Relaxed structures from a DFT study of Rh on Re's site at the I2 stacking fault on (0001) in Re (P63/mmc)

They can include metastable forms and reference structures, such as a clean host or a free molecule. Learned potentials proposed many of the starting structures, and made any amorphous part.

A guest at one site (Re143Rh), relaxed in r2SCAN:
144
Lattice="8.2762 -4.7783 0 0 9.5565 0 -1.3794 -0.7964 26.7764" pbc="T T T"
Re 6.894 -3.983 2.22
Re 2.756 -1.594 2.219
Re 5.514 -1.593 2.249
Re 4.136 0.795 2.22
Re 6.895 0.795 2.22
Re -0.003 3.184 2.219
Re 2.757 3.184 2.22
Re 5.516 3.185 2.249
Re 1.377 5.572 2.249
Re 4.135 5.574 2.22
Re -0.003 7.962 2.22
Re 1.377 0.795 2.259
Re 4.134 -2.389 4.459
Re 6.901 -2.389 4.457
Re -0.002 -0.001 4.454
Re 2.765 -0.001 4.455
Re 5.519 0.007 4.458
Re 1.382 2.395 4.455
Re 4.138 2.389 4.458
Re 6.904 2.388 4.459
Re -0.002 4.775 4.459
Re 2.765 4.776 4.458
Re 5.521 4.785 4.459
Re 1.381 7.171 4.457
Re 6.896 -3.982 6.711
Re 2.755 -1.594 6.711
Re 5.514 -1.593 6.67
Re 1.376 0.795 6.664
Re 4.134 0.797 6.711
Re 6.894 0.795 6.704
Re -0.003 3.183 6.711
Re 2.757 3.182 6.711
Re 5.517 3.185 6.671
Re 1.377 5.571 6.67
Re 4.136 5.573 6.704
Re 0 7.963 6.711
Re 4.141 -2.387 8.912
Re 6.888 -2.381 8.911
Re 0.005 0.003 8.912
Re 2.757 0.004 8.912
Re 5.518 0 8.912
Re 1.382 2.386 8.912
Re 4.152 2.397 8.911
Re 6.899 2.391 8.911
Re 0.003 4.779 8.912
Re 2.759 4.779 8.912
Re 5.52 4.779 8.911
Re 1.382 7.155 8.911
Re 6.908 -3.987 11.148
Re 2.754 -1.58 11.149
Rh 1.379 0.796 11.145
Re 4.125 0.792 11.148
Re 0.008 3.175 11.149
Re 2.748 3.176 11.148
Re 0.002 7.976 11.148
Re 5.52 -1.595 11.173
Re 6.896 0.795 11.153
Re 5.512 3.182 11.174
Re 1.379 5.578 11.173
Re 4.137 5.575 11.153
Re 5.519 -3.19 13.375
Re 1.379 -0.787 13.368
Re 4.145 -0.799 13.378
Re 6.901 -0.796 13.376
Re 0.008 1.588 13.368
Re 2.752 1.589 13.368
Re 5.517 1.588 13.375
Re 1.38 3.989 13.378
Re 4.134 3.983 13.375
Re 6.891 3.978 13.378
Re -0.003 6.374 13.375
Re 2.761 6.374 13.376
Re 4.132 -2.39 15.617
Re 6.892 -2.389 15.628
Re -0.004 -0.002 15.619
Re 2.757 -0.003 15.626
Re 5.512 0.001 15.623
Re 1.376 2.389 15.626
Re 4.138 2.389 15.623
Re 6.898 2.389 15.624
Re -0.004 4.773 15.617
Re 2.757 4.773 15.623
Re 5.518 4.78 15.624
Re 1.377 7.163 15.628
Re 5.518 -3.183 17.844
Re 1.381 -0.795 17.841
Re 4.14 -0.796 17.841
Re 6.899 -0.795 17.843
Re 0.002 1.593 17.841
Re 2.762 1.594 17.84
Re 5.519 1.596 17.843
Re 1.381 3.983 17.841
Re 4.142 3.982 17.843
Re 6.901 3.984 17.84
Re 0.002 6.37 17.844
Re 2.761 6.372 17.843
Re 4.136 -2.39 20.088
Re 6.895 -2.39 20.073
Re -0.002 -0.001 20.088
Re 2.757 -0.001 20.072
Re 5.516 -0.001 20.075
Re 1.378 2.388 20.072
Re 4.137 2.389 20.087
Re 6.896 2.388 20.074
Re -0.002 4.777 20.088
Re 2.757 4.777 20.075
Re 5.516 4.778 20.074
Re 1.378 7.166 20.073
Re 5.522 -3.184 22.307
Re 1.384 -0.796 22.307
Re 4.141 -0.792 22.307
Re 6.897 -0.796 22.308
Re 0.003 1.597 22.307
Re 2.76 1.594 22.307
Re 5.523 1.594 22.307
Re 1.385 3.982 22.307
Re 4.142 3.986 22.307
Re 6.898 3.983 22.307
Re 0.003 6.374 22.307
Re 2.759 6.371 22.308
Re 4.136 -2.391 24.527
Re -0.003 -0.002 24.527
Re 5.514 -0.001 24.548
Re 4.135 2.387 24.528
Re 6.894 2.387 24.55
Re -0.003 4.777 24.527
Re 2.756 4.776 24.548
Re 5.515 4.777 24.55
Re 6.895 -2.391 24.551
Re 2.756 -0.002 24.551
Re 1.377 2.387 24.551
Re 1.377 7.166 24.551
Re 2.765 -3.182 26.77
Re 5.518 -3.182 26.771
Re -1.373 -0.793 26.771
Re 1.38 -0.793 26.771
Re 4.142 -0.798 26.771
Re 0.004 1.592 26.771
Re 2.765 1.596 26.77
Re 5.518 1.596 26.77
Re -1.373 3.986 26.77
Re 1.38 3.986 26.771
Re 4.141 3.98 26.77
Re 0.003 6.37 26.771

A guest at one site (Re143Rh), relaxed in r2SCAN:
144
Lattice="8.2762 -4.7783 0 0 9.5565 0 -1.3794 -0.7964 26.7764" pbc="T T T"
Re 4.141 -2.387 0.009
Re 0.003 0.002 0.017
Re 4.141 2.391 0.009
Re 0.003 4.78 0.009
Re 6.89 -3.981 2.233
Re 2.754 -1.593 2.236
Re 5.519 -1.593 2.235
Re 1.382 0.798 2.234
Re 4.134 0.791 2.232
Re 6.891 0.798 2.232
Re -0.003 3.182 2.236
Re 2.752 3.185 2.232
Re 5.517 3.185 2.238
Re 1.38 5.576 2.235
Re 4.137 5.569 2.232
Re -0.003 7.957 2.233
Re 4.137 -2.387 4.441
Re 0.001 0.001 4.406
Re 4.142 2.391 4.441
Re 0.001 4.777 4.441
Re 6.901 -2.389 4.471
Re 2.759 0 4.471
Re 5.519 0.001 4.459
Re 1.38 2.389 4.471
Re 6.899 2.392 4.47
Re 2.761 4.779 4.459
Re 5.521 4.779 4.47
Re 1.382 7.17 4.471
Re 6.901 -3.987 6.715
Re 2.768 -1.599 6.693
Re 5.518 -1.596 6.692
Re 1.371 0.792 6.715
Re 4.134 0.794 6.694
Re 6.896 0.798 6.695
Re -0.001 3.197 6.693
Re 2.754 3.183 6.694
Re 5.504 3.178 6.692
Re 1.376 5.577 6.692
Re 4.139 5.573 6.695
Re -0.002 7.969 6.715
Re 4.132 -2.383 8.915
Re 6.879 -2.401 8.897
Rh 0.002 0.001 8.909
Re 2.76 0.026 8.896
Re 5.521 0.001 8.905
Re 1.403 2.378 8.896
Re 4.149 2.395 8.914
Re 6.92 2.379 8.897
Re 0.002 4.769 8.915
Re 2.761 4.78 8.905
Re 5.521 4.803 8.897
Re 1.36 7.157 8.897
Re 6.904 -3.987 11.143
Re 1.372 0.792 11.142
Re -0.001 7.973 11.143
Re 2.761 -1.593 11.16
Re 5.518 -1.593 11.157
Re 4.137 0.794 11.157
Re 6.896 0.798 11.156
Re 0.001 3.188 11.16
Re 2.756 3.186 11.157
Re 5.513 3.183 11.16
Re 1.379 5.576 11.157
Re 4.139 5.573 11.156
Re 5.516 -3.185 13.375
Re 1.383 -0.797 13.375
Re 4.138 -0.796 13.374
Re 6.898 -0.798 13.368
Re 0.001 1.596 13.375
Re 2.762 1.595 13.371
Re 5.519 1.594 13.374
Re 1.38 3.981 13.374
Re 4.14 3.982 13.374
Re 6.895 3.981 13.368
Re 0 6.369 13.375
Re 2.758 6.373 13.368
Re 4.134 -2.391 15.624
Re 6.894 -2.39 15.624
Re -0.003 -0.002 15.622
Re 2.755 0 15.624
Re 5.515 -0.002 15.626
Re 1.378 2.386 15.624
Re 4.135 2.388 15.624
Re 6.895 2.39 15.625
Re -0.004 4.776 15.624
Re 2.756 4.777 15.626
Re 5.517 4.777 15.625
Re 1.377 7.166 15.624
Re 5.519 -3.184 17.838
Re 1.382 -0.795 17.838
Re 4.14 -0.796 17.84
Re 0.002 1.594 17.838
Re 5.519 1.594 17.838
Re 1.381 3.984 17.84
Re 4.139 3.983 17.838
Re 0.002 6.372 17.838
Re 6.899 -0.796 17.85
Re 2.761 1.594 17.851
Re 6.898 3.983 17.851
Re 2.76 6.372 17.85
Re 4.137 -2.389 20.082
Re 6.894 -2.392 20.08
Re 0 0 20.079
Re 2.756 -0.003 20.08
Re 5.514 0 20.079
Re 1.376 2.388 20.08
Re 4.139 2.389 20.083
Re 6.895 2.387 20.08
Re -0.001 4.777 20.082
Re 2.757 4.775 20.079
Re 5.515 4.778 20.08
Re 1.375 7.167 20.08
Re 5.52 -3.184 22.314
Re 1.382 -0.794 22.314
Re 4.141 -0.794 22.311
Re 6.899 -0.795 22.296
Re 0.003 1.594 22.314
Re 2.761 1.594 22.296
Re 5.521 1.594 22.314
Re 1.383 3.983 22.311
Re 4.141 3.984 22.314
Re 6.899 3.983 22.29
Re 0.002 6.373 22.314
Re 2.761 6.372 22.296
Re 4.133 -2.392 24.542
Re 6.894 -2.388 24.545
Re -0.005 -0.003 24.548
Re 2.756 0.001 24.545
Re 5.516 -0.003 24.545
Re 1.378 2.386 24.545
Re 4.132 2.386 24.543
Re 6.893 2.391 24.549
Re -0.005 4.775 24.542
Re 2.755 4.779 24.545
Re 5.517 4.774 24.549
Re 1.379 7.164 24.545
Re 5.52 -3.183 26.76
Re 1.382 -0.794 26.759
Re 4.141 -0.795 26.766
Re 0.003 1.594 26.759
Re 5.52 1.595 26.76
Re 1.382 3.984 26.766
Re 4.141 3.983 26.76
Re 0.003 6.372 26.76

A guest at one site (Re143Rh), relaxed in r2SCAN:
144
Lattice="8.2762 -4.7783 0 0 9.5565 0 -1.3794 -0.7964 26.7764" pbc="T T T"
Re 6.901 -2.388 -0.002
Re 4.14 2.39 -0.002
Re 6.904 2.39 -0.003
Re 5.521 4.784 -0.003
Re 1.383 7.17 -0.002
Re 6.896 -3.983 2.245
Re 2.755 -1.594 2.245
Re 5.515 -1.594 2.22
Re 1.376 0.794 2.206
Re 4.134 0.795 2.246
Re 6.894 0.795 2.237
Re -0.003 3.182 2.245
Re 2.756 3.182 2.246
Re 5.513 3.183 2.219
Re 1.377 5.574 2.22
Re 4.136 5.573 2.237
Re -0.001 7.963 2.245
Re 4.137 -2.386 4.457
Re 6.89 -2.384 4.452
Re 0.007 0.004 4.469
Re 2.756 0.004 4.468
Re 5.516 0.002 4.458
Re 1.381 2.385 4.468
Re 4.149 2.396 4.453
Re 6.902 2.392 4.457
Re 0.002 4.776 4.457
Re 2.76 4.776 4.458
Re 5.522 4.781 4.457
Re 1.381 7.159 4.452
Re 6.901 -4.005 6.689
Re 2.772 -1.577 6.688
Re 5.526 -1.6 6.697
Rh 1.378 0.796 6.696
Re 4.13 0.773 6.688
Re 6.895 0.795 6.686
Re 0.02 3.189 6.688
Re 2.734 3.19 6.688
Re 5.504 3.178 6.697
Re 1.377 5.585 6.697
Re 4.136 5.574 6.686
Re -0.018 7.979 6.689
Re 4.138 -2.387 8.903
Re 6.895 -2.386 8.909
Re 0.001 0.001 8.892
Re 2.761 0.001 8.894
Re 5.518 0.003 8.903
Re 1.382 2.391 8.894
Re 4.145 2.393 8.909
Re 6.902 2.391 8.903
Re 0.002 4.777 8.903
Re 2.761 4.777 8.903
Re 5.521 4.781 8.903
Re 1.382 7.164 8.909
Re 6.899 -3.982 11.146
Re 2.757 -1.59 11.147
Re 4.135 0.797 11.147
Re 0.001 3.182 11.147
Re 2.757 3.182 11.147
Re 0.001 7.965 11.146
Re 5.52 -1.594 11.152
Re 1.379 0.796 11.178
Re 6.897 0.796 11.156
Re 5.514 3.183 11.153
Re 1.379 5.577 11.152
Re 4.138 5.574 11.156
Re 5.519 -3.185 13.374
Re 1.379 -0.797 13.374
Re 4.138 -0.796 13.37
Re 6.898 -0.797 13.372
Re 0 1.593 13.374
Re 2.76 1.594 13.375
Re 5.517 1.593 13.374
Re 1.38 3.981 13.37
Re 4.138 3.981 13.374
Re 6.897 3.982 13.369
Re 0.001 6.372 13.374
Re 2.759 6.373 13.372
Re 4.136 -2.39 15.629
Re 6.894 -2.39 15.625
Re -0.002 -0.001 15.629
Re 2.757 -0.001 15.622
Re 5.515 -0.002 15.624
Re 1.377 2.388 15.622
Re 4.136 2.388 15.63
Re 6.894 2.388 15.624
Re -0.002 4.777 15.629
Re 2.756 4.777 15.624
Re 5.515 4.776 15.624
Re 1.377 7.165 15.625
Re 5.52 -3.185 17.843
Re 1.382 -0.796 17.842
Re 4.141 -0.794 17.842
Re 6.898 -0.796 17.843
Re 0.002 1.595 17.842
Re 2.76 1.594 17.844
Re 5.521 1.593 17.843
Re 1.383 3.983 17.842
Re 4.14 3.984 17.843
Re 6.898 3.982 17.842
Re 0.002 6.373 17.843
Re 2.76 6.372 17.843
Re 4.136 -2.391 20.074
Re 6.895 -2.39 20.086
Re -0.001 -0.001 20.072
Re 2.757 -0.001 20.086
Re 5.515 -0.001 20.084
Re 1.378 2.388 20.086
Re 4.137 2.388 20.075
Re 6.895 2.388 20.086
Re -0.002 4.777 20.074
Re 2.756 4.777 20.084
Re 5.516 4.777 20.086
Re 1.377 7.167 20.086
Re 5.519 -3.183 22.308
Re 1.381 -0.794 22.309
Re 4.141 -0.796 22.309
Re 6.901 -0.794 22.308
Re 0.003 1.593 22.309
Re 2.763 1.595 22.307
Re 5.519 1.595 22.309
Re 1.381 3.985 22.309
Re 4.141 3.982 22.309
Re 6.901 3.985 22.31
Re 0.003 6.371 22.308
Re 2.763 6.373 22.308
Re 6.894 -2.391 24.539
Re 2.756 -0.002 24.539
Re 5.515 -0.002 24.541
Re 1.376 2.388 24.539
Re 6.893 2.387 24.54
Re 2.756 4.777 24.541
Re 5.514 4.776 24.54
Re 1.376 7.166 24.539
Re 4.135 -2.391 24.556
Re -0.003 -0.002 24.567
Re 4.135 2.387 24.556
Re -0.003 4.777 24.556
Re 2.758 -3.185 26.774
Re -1.379 -0.796 26.77
Re 1.385 -0.796 26.77
Re 4.141 -0.791 26.774
Re 0.003 1.597 26.77
Re -1.379 3.981 26.774
Re 1.385 3.981 26.774

A guest at one site (Re143Rh), relaxed in r2SCAN:
144
Lattice="8.2762 -4.7783 0 0 9.5565 0 -1.3794 -0.7964 26.7764" pbc="T T T"
Re 0.007 0.004 0.01
Re 2.758 0.004 0.009
Re 1.382 2.387 0.009
Re 6.9 -4.006 2.228
Re 2.771 -1.577 2.229
Re 5.525 -1.6 2.227
Rh 1.377 0.795 2.228
Re 4.13 0.772 2.228
Re 6.895 0.794 2.227
Re 0.02 3.188 2.229
Re 2.734 3.19 2.228
Re 5.505 3.178 2.227
Re 1.377 5.584 2.227
Re 4.135 5.574 2.227
Re -0.019 7.979 2.228
Re 0.007 0.004 4.436
Re 2.757 0.003 4.436
Re 1.381 2.386 4.436
Re 4.137 -2.386 4.451
Re 6.892 -2.384 4.455
Re 5.516 0.003 4.451
Re 4.148 2.395 4.455
Re 6.902 2.392 4.451
Re 0.002 4.776 4.451
Re 2.761 4.776 4.451
Re 5.523 4.781 4.451
Re 1.381 7.16 4.455
Re 6.897 -3.982 6.677
Re 2.755 -1.593 6.677
Re 5.517 -1.594 6.691
Re 1.378 0.795 6.718
Re 4.135 0.796 6.677
Re 6.895 0.795 6.686
Re -0.002 3.183 6.677
Re 2.757 3.182 6.677
Re 5.514 3.184 6.691
Re 1.378 5.575 6.691
Re 4.136 5.574 6.686
Re 0 7.964 6.677
Re 4.139 -2.388 8.903
Re 6.9 -2.387 8.901
Re 0 0 8.906
Re 2.763 0 8.905
Re 5.52 0.004 8.903
Re 1.382 2.393 8.905
Re 4.141 2.391 8.901
Re 6.902 2.39 8.903
Re 0.001 4.779 8.903
Re 2.763 4.778 8.903
Re 5.521 4.782 8.903
Re 1.382 7.169 8.901
Re 1.38 0.796 11.142
Re 6.895 -3.982 11.16
Re 2.759 -1.593 11.16
Re 5.516 -1.592 11.151
Re 4.139 0.797 11.159
Re 6.897 0.796 11.155
Re 0 3.186 11.16
Re 2.76 3.186 11.159
Re 5.518 3.186 11.152
Re 1.379 5.573 11.151
Re 4.138 5.575 11.155
Re -0.001 7.963 11.16
Re 5.517 -3.185 13.376
Re 1.379 -0.795 13.373
Re 4.139 -0.796 13.377
Re 6.896 -0.797 13.375
Re 0.001 1.592 13.373
Re 2.758 1.593 13.374
Re 5.519 1.594 13.375
Re 1.38 3.982 13.377
Re 4.14 3.983 13.375
Re 6.896 3.981 13.376
Re 0 6.37 13.376
Re 2.758 6.371 13.375
Re 4.135 -2.391 15.625
Re 6.895 -2.391 15.63
Re -0.002 -0.001 15.623
Re 2.756 -0.002 15.63
Re 5.514 -0.001 15.628
Re 1.377 2.388 15.63
Re 4.135 2.387 15.625
Re 6.894 2.388 15.63
Re -0.003 4.777 15.625
Re 2.756 4.776 15.628
Re 5.515 4.777 15.63
Re 1.377 7.167 15.63
Re 5.519 -3.184 17.845
Re 1.38 -0.795 17.847
Re 4.14 -0.796 17.846
Re 6.899 -0.795 17.845
Re 0.002 1.593 17.847
Re 2.761 1.594 17.844
Re 5.518 1.594 17.846
Re 1.381 3.984 17.846
Re 4.14 3.982 17.846
Re 6.899 3.983 17.847
Re 0.002 6.371 17.845
Re 2.761 6.372 17.845
Re 4.136 -2.391 20.089
Re 6.895 -2.39 20.08
Re -0.002 -0.001 20.1
Re 2.757 -0.001 20.08
Re 5.515 -0.001 20.082
Re 1.377 2.389 20.08
Re 4.135 2.388 20.089
Re 6.894 2.388 20.08
Re -0.002 4.777 20.089
Re 2.756 4.777 20.082
Re 5.515 4.777 20.08
Re 1.377 7.167 20.08
Re 5.52 -3.184 22.314
Re 1.384 -0.796 22.308
Re 4.14 -0.792 22.312
Re 6.898 -0.797 22.312
Re 0.003 1.596 22.308
Re 2.761 1.594 22.314
Re 5.523 1.594 22.312
Re 1.384 3.981 22.312
Re 4.142 3.986 22.312
Re 6.897 3.982 22.309
Re 0.003 6.372 22.314
Re 2.758 6.372 22.312
Re 4.135 -2.391 24.541
Re -0.003 -0.002 24.523
Re 5.514 -0.002 24.548
Re 4.134 2.387 24.541
Re -0.003 4.777 24.541
Re 2.756 4.776 24.548
Re 6.893 -2.393 24.556
Re 2.753 -0.001 24.557
Re 1.376 2.385 24.557
Re 6.896 2.388 24.557
Re 5.516 4.778 24.557
Re 1.375 7.166 24.556
Re 2.758 -3.182 26.772
Re 5.512 -3.179 26.767
Re 4.138 -0.793 26.772
Re 2.77 1.599 26.767
Re 5.524 1.596 26.773
Re -1.377 3.98 26.772
Re 1.382 3.98 26.772
Re 4.144 3.986 26.773
Re 0.003 6.363 26.767

A guest at one site (Re143Rh), relaxed in r2SCAN:
144
Lattice="8.2762 -4.7783 0 0 9.5565 0 -1.3794 -0.7964 26.7764" pbc="T T T"
Re 6.898 -3.985 2.21
Re 2.764 -1.598 2.23
Re 5.519 -1.595 2.225
Re 1.373 0.793 2.21
Re 4.133 0.792 2.224
Re 6.894 0.799 2.225
Re -0.002 3.193 2.23
Re 2.752 3.183 2.224
Re 5.507 3.179 2.23
Re 1.378 5.577 2.225
Re 4.139 5.571 2.225
Re -0.002 7.966 2.21
Re 6.901 -2.388 4.442
Re 2.758 0 4.442
Re 1.379 2.389 4.442
Re 6.899 2.393 4.442
Re 5.522 4.779 4.442
Re 1.382 7.17 4.442
Re 4.14 -2.388 4.453
Re 0.002 0.001 4.472
Re 5.52 0.002 4.45
Re 4.141 2.391 4.453
Re 0.002 4.779 4.453
Re 2.761 4.779 4.45
Re 6.894 -3.982 6.689
Re 2.757 -1.594 6.684
Re 5.518 -1.594 6.686
Re 1.379 0.796 6.689
Re 4.135 0.793 6.686
Re 6.893 0.797 6.686
Re -0.002 3.185 6.684
Re 2.754 3.185 6.686
Re 5.515 3.184 6.684
Re 1.378 5.575 6.686
Re 4.137 5.571 6.686
Re -0.002 7.961 6.689
Re 4.14 -2.388 8.902
Re 6.899 -2.387 8.907
Re 0.002 0.001 8.893
Re 2.761 0.002 8.907
Re 5.52 0.001 8.905
Re 1.382 2.391 8.907
Re 4.141 2.391 8.901
Re 6.899 2.39 8.907
Re 0.002 4.779 8.902
Re 2.761 4.78 8.905
Re 5.519 4.78 8.907
Re 1.382 7.168 8.907
Re 6.896 -3.982 11.155
Re 2.758 -1.592 11.158
Re 5.516 -1.594 11.157
Re 1.379 0.796 11.156
Re 4.138 0.797 11.157
Re 6.896 0.796 11.157
Re 0 3.185 11.158
Re 2.759 3.186 11.157
Re 5.516 3.185 11.158
Re 1.378 5.574 11.157
Re 4.138 5.574 11.157
Re 0 7.963 11.155
Re 5.518 -3.186 13.38
Re 1.38 -0.796 13.38
Re 4.138 -0.796 13.379
Re 6.897 -0.797 13.372
Re 0 1.593 13.38
Re 2.76 1.593 13.372
Re 5.518 1.593 13.38
Re 1.38 3.982 13.379
Re 4.139 3.982 13.38
Re 6.897 3.982 13.369
Re 0 6.372 13.38
Re 2.759 6.372 13.372
Re 4.135 -2.391 15.628
Re 6.894 -2.389 15.628
Re -0.003 -0.002 15.632
Re 2.756 0 15.629
Re 5.516 -0.002 15.628
Re 1.378 2.387 15.629
Re 4.134 2.387 15.628
Re 6.895 2.39 15.63
Re -0.004 4.776 15.628
Re 2.756 4.778 15.628
Re 5.517 4.776 15.63
Re 1.378 7.165 15.628
Re 5.52 -3.185 17.841
Re 1.382 -0.795 17.84
Re 4.14 -0.796 17.846
Re 0.002 1.594 17.84
Re 5.519 1.594 17.841
Re 1.381 3.983 17.846
Re 4.14 3.983 17.841
Re 0.002 6.372 17.841
Re 6.898 -0.795 17.855
Re 2.76 1.594 17.856
Re 6.898 3.983 17.867
Re 2.761 6.372 17.855
Re 4.139 -2.389 20.085
Re 6.894 -2.391 20.087
Re 0.001 0.001 20.084
Re 2.755 -0.004 20.086
Re 5.513 0.001 20.085
Re 1.374 2.388 20.086
Re 4.138 2.389 20.088
Re 6.895 2.384 20.084
Re 0 4.779 20.085
Re 2.757 4.774 20.085
Re 5.512 4.779 20.084
Re 1.376 7.166 20.087
Re 5.522 -3.185 22.323
Re 1.38 -0.795 22.323
Re 4.141 -0.795 22.314
Re 6.899 -0.796 22.303
Re 0.001 1.593 22.323
Re 2.763 1.595 22.303
Re 5.521 1.596 22.323
Re 1.382 3.983 22.314
Re 4.143 3.983 22.323
Re 6.9 3.983 22.276
Re 0.003 6.374 22.323
Re 2.76 6.373 22.303
Re 4.138 -2.393 24.545
Re 6.894 -2.381 24.541
Re 2.753 -0.004 24.546
Re 5.515 0.002 24.545
Re 1.373 2.386 24.546
Re 4.126 2.382 24.541
Re -0.004 4.78 24.545
Re 2.759 4.775 24.545
Re 1.385 7.161 24.541
Re -0.008 -0.005 24.562
Re 6.894 2.392 24.562
Re 5.519 4.774 24.562
Re 2.752 -3.178 26.772
Re 5.505 -3.201 26.767
Rh -1.377 -0.795 26.772
Re 1.377 -0.772 26.767
Re 4.142 -0.795 26.769
Re 0.02 1.578 26.767
Re 2.772 1.6 26.773
Re 5.543 1.588 26.767
Re -1.376 3.972 26.772
Re 1.382 3.984 26.769
Re 4.147 4.006 26.767
Re -0.019 6.368 26.767
